Relaxed surfaces of SrRu2O6 (P-31m)

Miller indices refer to the conventional cell with roughly a = 5.2 Å, c = 5.2 Å. A slab's termination, or an adsorbate's site, needn't be the most stable one. Unless it was free, the lattice is the bulk crystal's, which may come from another functional.

A (10-11) slab with H2O added as an adsorbate (2 H, 73 O, 24 Ru and 12 Sr atoms, net moment 2 μB), relaxed in r2SCAN with the first 36 atoms held:
111
Lattice="10.4315 0 0 0 13.8584 0 0 0 24.451" pbc="T T F"
O 0.045 9.402 5.978
O 8.173 2.562 6.151
O 2.265 2.424 6.331
O 6.371 0.247 6.438
O 8.853 7.045 6.382
O 3.749 6.717 6.587
O 1.163 13.562 6.636
O 4.462 9.565 6.652
Ru 0.01 8.007 6.973
Ru 2.584 0.938 7.146
Ru 7.976 1.119 7.053
O 0.982 6.406 7.05
O 3.765 13.324 7.056
O 8.838 13.291 7.134
Ru 5.065 7.985 7.178
O 6.232 6.276 7.251
Sr 2.555 11.001 7.482
Sr 0.075 3.935 7.578
Sr 5.016 4.106 7.624
O 6.833 8.656 7.592
Sr 8.058 10.868 7.777
O 4.331 1.737 7.88
Ru 7.822 6.979 7.944
O 1.763 8.621 7.863
Ru 5.352 0.141 8.007
O 9.74 1.598 7.983
Ru 2.593 6.959 8.102
Ru 0.037 13.724 8.152
O 3.002 5.042 8.526
O 8.585 5.249 8.528
O 9.383 8.197 8.484
O 6.072 12.196 8.521
O 6.938 1.21 8.595
O 0.425 11.825 8.572
O 1.706 0.756 8.764
O 4.278 7.683 8.842
O 3.686 11.081 9.719
O 6.134 4.229 9.783
O 1.752 6.695 9.849
O 0.866 3.981 9.883
O 7.296 6.89 9.866
O 4.728 13.745 9.877
O 8.842 10.726 10.032
O 9.679 13.492 9.962
Ru 7.813 5.087 10.318
Ru 5.339 11.973 10.299
Ru 2.459 4.981 10.379
Ru 10.408 11.791 10.478
O 3.54 3.379 10.713
O 6.216 10.255 10.732
O 8.687 3.382 10.76
O 1.09 10.206 10.761
Sr 10.233 8.029 10.868
Sr 2.672 1.013 10.974
Sr 7.769 1.014 10.99
O 4.071 5.731 11.145
O 1.637 12.564 11.093
Sr 5.395 7.877 11.162
O 6.93 12.532 11.242
O 9.39 5.661 11.288
Ru 2.737 10.973 11.421
Ru 5.142 4.14 11.482
Ru 10.341 3.953 11.586
Ru 7.796 10.829 11.689
O 5.884 2.435 11.949
O 0.601 2.218 12.031
O 6.727 5.18 11.967
O 3.447 9.274 11.989
O 4.3 11.997 11.963
O 1.529 4.915 12.084
O 8.335 9.049 12.166
O 9.494 11.69 12.215
O 3.597 1.154 13.224
O 0.966 8.187 13.165
O 8.807 0.95 13.307
O 4.564 3.981 13.345
O 2.177 10.942 13.28
O 9.777 3.799 13.437
O 7.089 10.699 13.483
O 6.195 7.737 13.593
O 6.104 0.483 13.817
Ru 5.226 2.159 13.78
Ru 2.641 9.098 13.785
Ru 10.417 1.954 13.901
O 0.916 0.313 14.05
Sr 7.813 5.069 14.099
O 3.437 7.409 14.123
Ru 7.765 8.911 14.07
O 8.763 7.295 14.234
Sr 5.156 12.077 14.266
Sr 2.407 5.121 14.384
Sr 0.254 11.797 14.398
O 6.86 2.706 14.72
Ru 2.688 1.018 14.824
Ru 0.111 8.101 14.814
O 4.235 9.679 14.818
Ru 7.779 1.033 14.857
O 1.596 2.558 14.855
O 9.387 9.596 14.941
Ru 5.126 8.05 15.084
O 1.525 9.371 15.286
O 4.243 2.048 15.402
O 9.366 1.948 15.46
O 6.745 9.003 15.619
O 2.899 13.335 15.586
O 0.491 6.659 15.673
O 7.593 13.479 15.793
H 3.968 3.559 16.333
O 5.02 6.861 16.301
O 3.538 4.425 16.499
H 4.205 5.056 16.798

A (10-11) slab with H2O added as an adsorbate (2 H, 73 O, 24 Ru and 12 Sr atoms, net moment 2 μB), relaxed in r2SCAN with the first 36 atoms held:
111
Lattice="10.4315 0 0 0 13.8584 0 0 0 24.451" pbc="T T F"
O 0.045 9.402 5.978
O 8.173 2.562 6.151
O 2.265 2.424 6.331
O 6.371 0.247 6.438
O 8.853 7.045 6.382
O 3.749 6.717 6.587
O 1.163 13.562 6.636
O 4.462 9.565 6.652
Ru 0.01 8.007 6.973
Ru 2.584 0.938 7.146
Ru 7.976 1.119 7.053
O 0.982 6.406 7.05
O 3.765 13.324 7.056
O 8.838 13.291 7.134
Ru 5.065 7.985 7.178
O 6.232 6.276 7.251
Sr 2.555 11.001 7.482
Sr 0.075 3.935 7.578
Sr 5.016 4.106 7.624
O 6.833 8.656 7.592
Sr 8.058 10.868 7.777
O 4.331 1.737 7.88
Ru 7.822 6.979 7.944
O 1.763 8.621 7.863
Ru 5.352 0.141 8.007
O 9.74 1.598 7.983
Ru 2.593 6.959 8.102
Ru 0.037 13.724 8.152
O 3.002 5.042 8.526
O 8.585 5.249 8.528
O 9.383 8.197 8.484
O 6.072 12.196 8.521
O 6.938 1.21 8.595
O 0.425 11.825 8.572
O 1.706 0.756 8.764
O 4.278 7.683 8.842
O 3.679 11.108 9.717
O 6.16 4.205 9.774
O 0.896 3.972 9.894
O 1.773 6.692 9.86
O 7.293 6.888 9.865
O 4.735 13.754 9.877
O 8.823 10.734 10.045
O 9.664 13.495 9.954
Ru 7.831 5.087 10.317
Ru 5.342 11.985 10.304
Ru 2.481 4.974 10.392
Ru 10.392 11.8 10.478
O 3.562 3.371 10.722
O 8.718 3.384 10.728
O 1.079 10.226 10.769
O 6.208 10.264 10.753
Sr 10.236 8.03 10.852
Sr 2.675 1.025 10.974
Sr 7.787 1.032 10.98
O 4.108 5.71 11.138
Sr 5.362 7.886 11.121
O 1.614 12.589 11.092
O 9.424 5.664 11.249
O 6.925 12.539 11.265
Ru 2.725 11.009 11.415
Ru 5.186 4.113 11.474
Ru 10.349 3.965 11.592
Ru 7.788 10.832 11.712
O 3.426 9.307 11.95
O 0.593 2.215 12.037
O 5.899 2.403 11.97
O 6.763 5.143 11.957
O 4.289 12.028 11.959
O 1.562 4.898 12.121
O 8.362 9.061 12.18
O 9.483 11.704 12.222
O 0.923 8.22 13.138
O 3.566 1.178 13.233
O 8.781 0.946 13.315
O 2.185 10.968 13.29
O 9.704 3.775 13.4
O 4.632 4.004 13.352
O 6.209 7.712 13.494
O 7.08 10.666 13.51
Ru 2.623 9.101 13.741
Ru 5.206 2.149 13.81
O 6.044 0.456 13.929
Ru 10.39 1.968 13.888
O 3.394 7.389 13.943
O 0.891 0.328 14.068
Ru 7.759 8.857 14.059
Sr 7.677 5.053 14.23
O 8.777 7.26 14.207
Sr 5.114 12.03 14.258
Sr 2.631 5.069 14.362
Sr 0.227 11.802 14.395
Ru 2.656 1.071 14.839
O 1.553 2.623 14.846
O 6.838 2.651 14.771
Ru 0.114 8.065 14.797
O 4.246 9.587 14.759
Ru 7.775 1.006 14.88
Ru 5.097 7.914 14.974
O 9.371 9.539 14.965
O 1.531 9.335 15.265
O 4.154 2.176 15.373
O 9.365 1.948 15.484
O 6.691 8.813 15.6
O 2.873 13.412 15.636
O 0.559 6.623 15.652
O 7.666 13.436 15.806
O 4.853 6.516 15.929
H 9.289 3.678 16.252
O 8.995 4.607 16.33
H 9.785 5.17 16.35

A (10-11) slab with H2O added as an adsorbate (2 H, 73 O, 24 Ru and 12 Sr atoms, net moment 2 μB), relaxed in r2SCAN with the first 36 atoms held:
111
Lattice="10.4315 0 0 0 13.8584 0 0 0 24.451" pbc="T T F"
O 0.045 9.402 5.978
O 8.173 2.562 6.151
O 2.265 2.424 6.331
O 6.371 0.247 6.438
O 8.853 7.045 6.382
O 3.749 6.717 6.587
O 1.163 13.562 6.636
O 4.462 9.565 6.652
Ru 0.01 8.007 6.973
Ru 2.584 0.938 7.146
Ru 7.976 1.119 7.053
O 0.982 6.406 7.05
O 3.765 13.324 7.056
O 8.838 13.291 7.134
Ru 5.065 7.985 7.178
O 6.232 6.276 7.251
Sr 2.555 11.001 7.482
Sr 0.075 3.935 7.578
Sr 5.016 4.106 7.624
O 6.833 8.656 7.592
Sr 8.058 10.868 7.777
O 4.331 1.737 7.88
Ru 7.822 6.979 7.944
O 1.763 8.621 7.863
Ru 5.352 0.141 8.007
O 9.74 1.598 7.983
Ru 2.593 6.959 8.102
Ru 0.037 13.724 8.152
O 3.002 5.042 8.526
O 8.585 5.249 8.528
O 9.383 8.197 8.484
O 6.072 12.196 8.521
O 6.938 1.21 8.595
O 0.425 11.825 8.572
O 1.706 0.756 8.764
O 4.278 7.683 8.842
O 3.669 11.101 9.711
O 6.165 4.185 9.79
O 0.908 3.988 9.883
O 1.791 6.697 9.869
O 7.284 6.879 9.866
O 4.724 13.756 9.87
O 8.816 10.726 10.049
O 9.658 13.492 9.952
Ru 7.83 5.081 10.318
Ru 5.331 11.987 10.297
Ru 2.501 4.977 10.395
Ru 10.381 11.797 10.48
O 3.57 3.359 10.726
O 8.73 3.387 10.726
O 6.197 10.267 10.74
Sr 10.22 8.037 10.843
O 1.067 10.226 10.781
Sr 2.674 1.017 10.992
Sr 7.803 1.034 10.979
O 4.132 5.692 11.148
Sr 5.351 7.896 11.11
O 1.604 12.588 11.09
O 9.423 5.674 11.243
O 6.917 12.545 11.253
Ru 2.719 11.009 11.411
Ru 5.191 4.082 11.496
Ru 10.367 3.977 11.574
Ru 7.767 10.843 11.712
O 4.272 12.039 11.933
O 0.591 2.231 12.021
O 5.906 2.372 12.009
O 6.779 5.111 11.982
O 3.413 9.306 11.956
O 1.577 4.905 12.115
O 8.335 9.061 12.183
O 9.466 11.708 12.225
O 0.876 8.25 13.115
O 8.758 0.99 13.342
O 3.588 1.118 13.268
O 2.207 10.996 13.301
O 9.737 3.825 13.395
O 4.613 3.967 13.362
O 6.162 7.719 13.483
O 7.03 10.658 13.49
Ru 2.579 9.102 13.733
Ru 10.39 2.01 13.894
Ru 5.205 2.122 13.853
O 3.337 7.383 13.951
Ru 7.711 8.864 14.042
O 0.864 0.355 14.066
O 6.064 0.447 14.05
Sr 7.753 5.017 14.176
O 8.718 7.257 14.212
Sr 4.923 12.041 14.315
Sr 2.615 5.058 14.385
Sr 0.23 11.814 14.397
O 1.574 2.638 14.819
O 6.815 2.69 14.837
Ru 0.06 8.094 14.774
O 4.19 9.553 14.78
Ru 2.635 1.066 14.858
Ru 7.799 1.073 14.927
Ru 5.049 7.896 14.963
O 9.305 9.563 14.965
O 1.467 9.375 15.24
O 4.133 2.162 15.401
O 9.369 2.087 15.455
O 0.499 6.659 15.613
O 6.654 8.801 15.615
O 2.782 13.406 15.668
O 4.819 6.492 15.92
O 7.859 13.579 15.97
H 6.419 10.465 16.341
O 6.102 11.388 16.43
H 6.874 11.956 16.558

A (10-11) slab with NH3 added as an adsorbate (3 H, 1 N, 72 O, 24 Ru and 12 Sr atoms, net moment 2 μB), relaxed in r2SCAN with the first 36 atoms held:
112
Lattice="10.4315 0 0 0 13.8584 0 0 0 24.451" pbc="T T F"
O 0.045 9.402 5.978
O 8.173 2.562 6.151
O 2.265 2.424 6.331
O 6.371 0.247 6.438
O 8.853 7.045 6.382
O 3.749 6.717 6.587
O 1.163 13.562 6.636
O 4.462 9.565 6.652
Ru 0.01 8.007 6.973
Ru 2.584 0.938 7.146
Ru 7.976 1.119 7.053
O 0.982 6.406 7.05
O 3.765 13.324 7.056
O 8.838 13.291 7.134
Ru 5.065 7.985 7.178
O 6.232 6.276 7.251
Sr 2.555 11.001 7.482
Sr 0.075 3.935 7.578
Sr 5.016 4.106 7.624
O 6.833 8.656 7.592
Sr 8.058 10.868 7.777
O 4.331 1.737 7.88
Ru 7.822 6.979 7.944
O 1.763 8.621 7.863
Ru 5.352 0.141 8.007
O 9.74 1.598 7.983
Ru 2.593 6.959 8.102
Ru 0.037 13.724 8.152
O 3.002 5.042 8.526
O 8.585 5.249 8.528
O 9.383 8.197 8.484
O 6.072 12.196 8.521
O 6.938 1.21 8.595
O 0.425 11.825 8.572
O 1.706 0.756 8.764
O 4.278 7.683 8.842
O 3.677 11.103 9.712
O 6.16 4.218 9.78
O 0.892 3.975 9.892
O 1.768 6.693 9.858
O 7.303 6.888 9.87
O 4.733 13.755 9.875
O 8.821 10.725 10.042
O 9.661 13.49 9.953
Ru 7.835 5.087 10.325
Ru 5.336 11.984 10.3
Ru 2.482 4.978 10.388
Ru 10.389 11.794 10.476
O 3.564 3.376 10.719
O 6.199 10.263 10.744
O 8.717 3.381 10.753
O 1.078 10.218 10.762
Sr 10.217 8.029 10.853
Sr 2.68 1.02 10.973
Sr 7.781 1.025 10.98
O 4.102 5.72 11.14
Sr 5.377 7.884 11.132
O 1.613 12.583 11.085
O 9.425 5.657 11.269
O 6.921 12.537 11.257
Ru 2.722 11.002 11.41
Ru 5.181 4.126 11.479
Ru 10.363 3.951 11.596
Ru 7.777 10.828 11.705
O 0.615 2.209 12.037
O 5.905 2.42 11.964
O 6.759 5.157 11.968
O 3.428 9.303 11.962
O 4.282 12.026 11.955
O 1.568 4.9 12.117
O 8.322 9.05 12.172
O 9.476 11.69 12.219
O 0.913 8.228 13.127
O 3.582 1.174 13.228
O 8.81 0.934 13.298
O 2.168 10.971 13.278
O 9.777 3.775 13.429
O 4.61 3.998 13.352
O 6.165 7.712 13.534
O 7.058 10.669 13.5
Ru 2.598 9.112 13.742
Ru 5.22 2.152 13.802
O 6.065 0.46 13.883
Ru 10.419 1.944 13.902
O 3.368 7.398 13.995
O 0.919 0.303 14.075
Ru 7.726 8.863 14.059
Sr 7.802 5.008 14.189
O 8.757 7.276 14.183
Sr 5.111 12.051 14.257
Sr 2.578 5.066 14.351
Sr 0.211 11.789 14.391
Ru 2.687 1.048 14.839
O 6.858 2.646 14.758
Ru 0.086 8.085 14.783
O 4.211 9.631 14.781
Ru 7.788 0.992 14.854
O 1.584 2.59 14.865
Ru 5.055 7.969 15.006
O 9.337 9.551 14.964
O 1.491 9.369 15.256
O 4.19 2.15 15.378
O 9.367 1.923 15.46
O 6.681 8.856 15.612
O 2.926 13.388 15.633
O 0.5 6.656 15.651
O 7.661 13.419 15.776
O 4.797 6.682 16.106
N 7.524 5.47 16.798
H 6.641 5.951 16.961
H 8.256 6.07 17.163
H 7.517 4.633 17.369

A (10-11) slab with NH3 added as an adsorbate (3 H, 1 N, 72 O, 24 Ru and 12 Sr atoms, net moment 2 μB), relaxed in r2SCAN with the first 36 atoms held:
112
Lattice="10.4315 0 0 0 13.8584 0 0 0 24.451" pbc="T T F"
O 0.045 9.402 5.978
O 8.173 2.562 6.151
O 2.265 2.424 6.331
O 6.371 0.247 6.438
O 8.853 7.045 6.382
O 3.749 6.717 6.587
O 1.163 13.562 6.636
O 4.462 9.565 6.652
Ru 0.01 8.007 6.973
Ru 2.584 0.938 7.146
Ru 7.976 1.119 7.053
O 0.982 6.406 7.05
O 3.765 13.324 7.056
O 8.838 13.291 7.134
Ru 5.065 7.985 7.178
O 6.232 6.276 7.251
Sr 2.555 11.001 7.482
Sr 0.075 3.935 7.578
Sr 5.016 4.106 7.624
O 6.833 8.656 7.592
Sr 8.058 10.868 7.777
O 4.331 1.737 7.88
Ru 7.822 6.979 7.944
O 1.763 8.621 7.863
Ru 5.352 0.141 8.007
O 9.74 1.598 7.983
Ru 2.593 6.959 8.102
Ru 0.037 13.724 8.152
O 3.002 5.042 8.526
O 8.585 5.249 8.528
O 9.383 8.197 8.484
O 6.072 12.196 8.521
O 6.938 1.21 8.595
O 0.425 11.825 8.572
O 1.706 0.756 8.764
O 4.278 7.683 8.842
O 3.677 11.103 9.712
O 6.16 4.219 9.778
O 0.89 3.975 9.893
O 1.766 6.692 9.856
O 7.305 6.89 9.869
O 4.733 13.755 9.876
O 8.82 10.726 10.043
O 9.661 13.49 9.954
Ru 7.835 5.087 10.324
Ru 5.337 11.984 10.301
Ru 2.48 4.978 10.388
Ru 10.388 11.794 10.476
O 3.563 3.377 10.717
O 6.199 10.263 10.745
O 8.716 3.382 10.756
O 1.077 10.218 10.763
Sr 10.216 8.028 10.853
Sr 2.68 1.022 10.972
Sr 7.778 1.026 10.982
O 4.1 5.722 11.139
Sr 5.378 7.883 11.131
O 1.613 12.582 11.084
O 9.423 5.656 11.272
O 6.921 12.538 11.258
Ru 2.723 11.003 11.407
Ru 5.18 4.129 11.477
Ru 10.363 3.951 11.597
Ru 7.777 10.828 11.708
O 0.615 2.21 12.038
O 5.905 2.424 11.962
O 6.756 5.163 11.964
O 3.429 9.303 11.961
O 4.283 12.026 11.954
O 1.566 4.901 12.117
O 8.321 9.049 12.173
O 9.476 11.69 12.219
O 0.914 8.23 13.125
O 3.58 1.18 13.227
O 8.809 0.934 13.298
O 4.61 4.002 13.35
O 2.169 10.974 13.276
O 9.774 3.775 13.432
O 6.163 7.707 13.534
O 7.059 10.668 13.502
Ru 2.601 9.115 13.741
Ru 5.219 2.157 13.801
O 6.063 0.464 13.873
Ru 10.416 1.946 13.904
O 3.359 7.398 14.003
O 0.918 0.306 14.077
Ru 7.727 8.858 14.06
Sr 7.799 5.013 14.179
O 8.763 7.275 14.178
Sr 5.115 12.056 14.256
Sr 2.578 5.063 14.353
Sr 0.211 11.791 14.392
Ru 2.685 1.052 14.837
O 6.859 2.645 14.759
Ru 0.089 8.09 14.781
O 4.211 9.634 14.783
Ru 7.784 0.99 14.851
O 1.579 2.592 14.871
Ru 5.054 7.971 15.004
O 9.337 9.55 14.967
O 1.489 9.381 15.25
O 4.188 2.154 15.376
O 9.365 1.916 15.462
O 6.686 8.844 15.615
O 2.931 13.392 15.629
O 0.504 6.668 15.658
O 7.645 13.415 15.769
O 4.796 6.688 16.109
N 7.563 5.534 16.783
H 6.695 6.039 16.952
H 8.319 6.135 17.092
H 7.561 4.727 17.396

A (10-11) slab (72 O, 24 Ru and 12 Sr atoms, net moment 2 μB), relaxed in r2SCAN with the first 36 atoms held:
108
Lattice="10.4315 0 0 0 13.8584 0 0 0 24.451" pbc="T T F"
O 0.045 9.402 5.978
O 8.173 2.562 6.151
O 2.265 2.424 6.331
O 6.371 0.247 6.438
O 8.853 7.045 6.382
O 3.749 6.717 6.587
O 1.163 13.562 6.636
O 4.462 9.565 6.652
Ru 0.01 8.007 6.973
Ru 2.584 0.938 7.146
Ru 7.976 1.119 7.053
O 0.982 6.406 7.05
O 3.765 13.324 7.056
O 8.838 13.291 7.134
Ru 5.065 7.985 7.178
O 6.232 6.276 7.251
Sr 2.555 11.001 7.482
Sr 0.075 3.935 7.578
Sr 5.016 4.106 7.624
O 6.833 8.656 7.592
Sr 8.058 10.868 7.777
O 4.331 1.737 7.88
Ru 7.822 6.979 7.944
O 1.763 8.621 7.863
Ru 5.352 0.141 8.007
O 9.74 1.598 7.983
Ru 2.593 6.959 8.102
Ru 0.037 13.724 8.152
O 3.002 5.042 8.526
O 8.585 5.249 8.528
O 9.383 8.197 8.484
O 6.072 12.196 8.521
O 6.938 1.21 8.595
O 0.425 11.825 8.572
O 1.706 0.756 8.764
O 4.278 7.683 8.842
O 3.68 11.109 9.714
O 6.163 4.213 9.776
O 0.892 3.976 9.896
O 1.77 6.693 9.859
O 7.301 6.887 9.868
O 4.737 13.756 9.878
O 8.824 10.726 10.046
O 9.662 13.492 9.954
Ru 7.837 5.085 10.319
Ru 5.342 11.985 10.303
Ru 2.48 4.979 10.391
Ru 10.392 11.798 10.479
O 3.563 3.374 10.714
O 8.719 3.382 10.746
O 6.207 10.263 10.747
Sr 10.225 8.033 10.847
O 1.082 10.225 10.766
Sr 2.676 1.025 10.972
Sr 7.782 1.026 10.983
O 4.107 5.716 11.132
Sr 5.366 7.89 11.118
O 1.614 12.588 11.089
O 9.422 5.661 11.268
O 6.928 12.535 11.263
Ru 2.727 11.008 11.413
Ru 5.179 4.119 11.472
Ru 10.36 3.956 11.598
Ru 7.786 10.827 11.711
O 0.599 2.212 12.043
O 5.896 2.413 11.963
O 6.765 5.145 11.968
O 3.428 9.307 11.95
O 4.29 12.028 11.957
O 1.568 4.897 12.121
O 8.348 9.051 12.181
O 9.482 11.696 12.223
O 0.909 8.243 13.114
O 3.563 1.185 13.229
O 8.782 0.942 13.313
O 4.612 4.003 13.344
O 2.189 10.974 13.287
O 9.737 3.784 13.425
O 6.187 7.707 13.492
O 7.068 10.66 13.507
Ru 2.61 9.102 13.734
Ru 5.203 2.156 13.803
O 6.041 0.465 13.899
Ru 10.391 1.955 13.908
O 3.367 7.385 13.951
O 0.891 0.315 14.084
Sr 7.757 5.02 14.146
Ru 7.739 8.852 14.059
O 8.75 7.244 14.215
Sr 5.107 12.035 14.262
Sr 2.596 5.062 14.385
Sr 0.226 11.781 14.398
Ru 2.666 1.056 14.839
O 6.842 2.671 14.754
Ru 0.099 8.07 14.774
O 4.228 9.582 14.768
Ru 7.765 1.007 14.873
O 1.56 2.598 14.861
Ru 5.075 7.909 14.972
O 9.345 9.536 14.967
O 1.504 9.35 15.25
O 4.163 2.164 15.373
O 9.341 1.944 15.466
O 0.543 6.622 15.593
O 6.674 8.804 15.6
O 2.9 13.389 15.62
O 7.623 13.437 15.793
O 4.83 6.523 15.946
